Relaxed structures: Ni(001) on TiO2(110) (rutile structure)

The metal film is strained to fit the substrate, and the learned potential PET-MAD placed it. DFT then relaxed the substrate's upper half and the film's two nearest planes, with the rest of the film rigid.

The substrate's slab alone (48 O and 24 Ti atoms), relaxed in r2SCAN+rVV10:
72
Lattice="-6.4818 5.9037 0 -6.4818 -5.9037 0 0 0 26.6524" pbc="T T F"
O -9.721 -2.942 5.5
O -3.239 -2.942 5.5
O -9.721 0.01 5.5
O -3.239 0.01 5.5
O -7.681 -4.42 6.554
O -5.279 -4.42 6.556
Ti -9.721 -1.46 6.579
O -7.681 -1.468 6.554
O -5.279 -1.468 6.556
Ti -3.239 -1.46 6.579
Ti -9.721 1.491 6.579
O -7.681 1.484 6.554
O -5.279 1.484 6.556
Ti -3.239 1.491 6.579
O -7.681 4.436 6.554
O -5.279 4.436 6.556
Ti -6.48 -5.902 6.844
Ti -6.48 -2.95 6.844
Ti -6.48 0.002 6.844
Ti -6.48 2.954 6.844
O -9.721 -2.95 8.021
O -3.239 -2.95 8.021
O -9.721 0.001 8.021
O -3.239 0.001 8.021
O -6.481 -5.902 8.69
O -6.481 -2.95 8.69
O -6.481 0.002 8.69
O -6.481 2.953 8.69
Ti -6.482 -4.428 9.963
Ti -3.241 -2.952 9.963
O -10.991 -1.476 9.963
O -8.454 -1.476 9.963
Ti -6.482 -1.476 9.963
O -4.509 -1.476 9.963
O -1.972 -1.476 9.963
Ti -9.723 0 9.963
Ti -3.241 0 9.963
O -10.991 1.476 9.963
O -8.454 1.476 9.963
Ti -6.482 1.476 9.963
O -4.509 1.476 9.963
O -1.972 1.476 9.963
Ti -3.241 2.952 9.963
Ti -6.482 4.428 9.963
O -6.482 -5.902 11.236
O -6.482 -2.95 11.236
O -6.482 0.001 11.236
O -6.482 2.953 11.236
O -9.722 -0.005 11.905
O -3.24 -0.005 11.905
O -9.722 2.947 11.905
O -3.24 2.947 11.905
Ti -6.481 -5.9 13.083
Ti -6.481 -2.948 13.083
Ti -6.481 0.004 13.083
Ti -6.481 2.956 13.083
Ti -9.722 -1.457 13.346
Ti -3.24 -1.457 13.346
Ti -9.722 1.494 13.346
Ti -3.24 1.494 13.346
O -7.682 -4.425 13.371
O -5.279 -4.425 13.37
O -7.682 -1.473 13.371
O -5.279 -1.473 13.37
O -7.682 1.479 13.371
O -5.279 1.479 13.37
O -7.682 4.431 13.371
O -5.279 4.431 13.37
O -9.722 -2.945 14.428
O -3.24 -2.945 14.428
O -9.722 0.007 14.428
O -3.24 0.007 14.428

The strained film alone (52 Ni atoms), relaxed in r2SCAN+rVV10:
52
Lattice="-6.4818 5.9037 0 -6.4818 -5.9037 0 0 0 26.6524" pbc="T T F"
Ni -6.665 -3.903 16.673
Ni -4.172 -3.449 16.673
Ni -9.657 -2.087 16.673
Ni -7.164 -1.633 16.673
Ni -4.671 -1.179 16.673
Ni -2.178 -0.724 16.673
Ni -12.649 -0.27 16.673
Ni -10.156 0.184 16.673
Ni -7.663 0.638 16.673
Ni -5.17 1.092 16.673
Ni -2.677 1.546 16.673
Ni -8.161 2.909 16.673
Ni -5.668 3.363 16.673
Ni -8.161 -2.995 18.365
Ni -5.668 -2.541 18.365
Ni -3.175 -2.087 18.365
Ni -11.153 -1.179 18.365
Ni -8.66 -0.725 18.365
Ni -6.167 -0.271 18.365
Ni -3.674 0.184 18.365
Ni -1.181 0.638 18.365
Ni -11.652 1.092 18.365
Ni -9.159 1.546 18.365
Ni -6.666 2 18.365
Ni -4.173 2.454 18.365
Ni -7.164 4.271 18.365
Ni -6.666 -3.904 20.146
Ni -4.173 -3.45 20.146
Ni -9.658 -2.088 20.146
Ni -7.165 -1.634 20.146
Ni -4.672 -1.18 20.146
Ni -2.179 -0.725 20.146
Ni -12.649 -0.271 20.146
Ni -10.156 0.183 20.146
Ni -7.663 0.637 20.146
Ni -5.17 1.091 20.146
Ni -2.677 1.545 20.146
Ni -8.162 2.908 20.146
Ni -5.669 3.362 20.146
Ni -8.162 -2.996 21.879
Ni -5.669 -2.542 21.879
Ni -3.176 -2.088 21.879
Ni -11.154 -1.18 21.879
Ni -8.661 -0.725 21.879
Ni -6.168 -0.271 21.879
Ni -3.675 0.183 21.879
Ni -1.182 0.637 21.879
Ni -11.652 1.091 21.879
Ni -9.159 1.545 21.879
Ni -6.666 1.999 21.879
Ni -4.173 2.454 21.879
Ni -7.165 4.27 21.879
